Relaxed point defects in BiV11Ba18O48 (Cm)

Each is one defect in a periodic cell, named by the atoms that it adds and removes. Nearby atoms may have rearranged, and its site needn't be the most stable one. Unless it was free, the lattice is the bulk crystal's, which may come from another functional.

One O vacancy (Ba18BiO47V11), relaxed in r2SCAN:
77
Lattice="-5.0482 -8.7308 -0.0054 -5.0482 8.7308 -0.0054 13.4469 0 -14.2354" pbc="T T T"
Ba 8.428 -2.934 -14.217
Ba 3.378 -0.02 -14.234
Ba 8.429 2.894 -14.217
O 6.751 -5.832 -14.081
O 6.755 -0.017 -14.071
O 6.752 5.798 -14.082
V 5.062 -2.923 -12.627
V 10.124 -0.018 -12.622
V 5.062 2.887 -12.627
O 4.25 -1.519 -12.051
O 4.25 1.482 -12.052
O 4.248 -4.322 -12.045
O 6.681 -2.919 -12.046
O 9.316 -1.422 -12.044
O 1.648 -0.019 -12.049
O 9.317 1.386 -12.044
O 6.681 2.881 -12.046
O 4.249 4.285 -12.043
Ba 6.741 -5.822 -11.483
Ba 6.772 -0.019 -11.48
Ba 6.741 5.785 -11.483
Ba 3.387 -0.019 -9.946
Ba 3.387 -5.839 -9.832
Ba 3.387 5.803 -9.832
O 5.85 -4.278 -9.297
O 8.562 -0.018 -9.292
O 5.851 4.241 -9.297
O 3.421 -2.871 -9.213
O 5.849 -1.472 -9.213
O 0.898 -1.419 -9.218
O 0.898 1.382 -9.219
O 5.847 1.435 -9.213
O 3.421 2.835 -9.213
V 5.049 -2.889 -8.675
V 0.069 -0.018 -8.681
V 5.048 2.853 -8.675
O 3.389 -5.839 -7.192
O 3.39 5.803 -7.193
Ba -3.08 -0.018 -7.053
O 0.043 -5.806 -6.982
Ba 1.577 -3.155 -7.049
O -0.013 -0.018 -6.982
Ba 1.577 3.118 -7.049
O 0.045 5.769 -6.982
Bi 3.393 -0.019 -6.006
V -1.657 -2.928 -5.483
V -1.657 2.892 -5.483
O 2.503 -1.559 -4.994
O -4.926 -0.018 -5.002
O 2.501 1.52 -4.993
O -2.554 -4.262 -4.908
O -0.054 -3.036 -4.907
O -2.365 -1.486 -4.908
O -2.364 1.449 -4.907
O -0.054 3.002 -4.908
O -2.555 4.224 -4.908
Ba -0.02 -5.924 -4.336
Ba 0.126 -0.019 -4.337
Ba -0.02 5.887 -4.337
Ba -3.342 -5.83 -2.743
Ba -3.325 -0.018 -2.741
Ba -3.342 5.793 -2.743
O -0.864 -4.343 -2.117
O -3.271 -2.908 -2.113
O -0.823 -1.542 -2.117
O -5.888 -1.42 -2.103
O 1.78 -0.019 -2.093
O -5.888 1.382 -2.104
O -0.822 1.505 -2.116
O -3.271 2.87 -2.114
O -0.864 4.306 -2.118
V -1.652 -2.931 -1.543
V -6.698 -0.019 -1.537
V -1.652 2.894 -1.542
O -3.337 -5.834 -0.077
O -3.316 -0.017 -0.078
O -3.337 5.801 -0.078
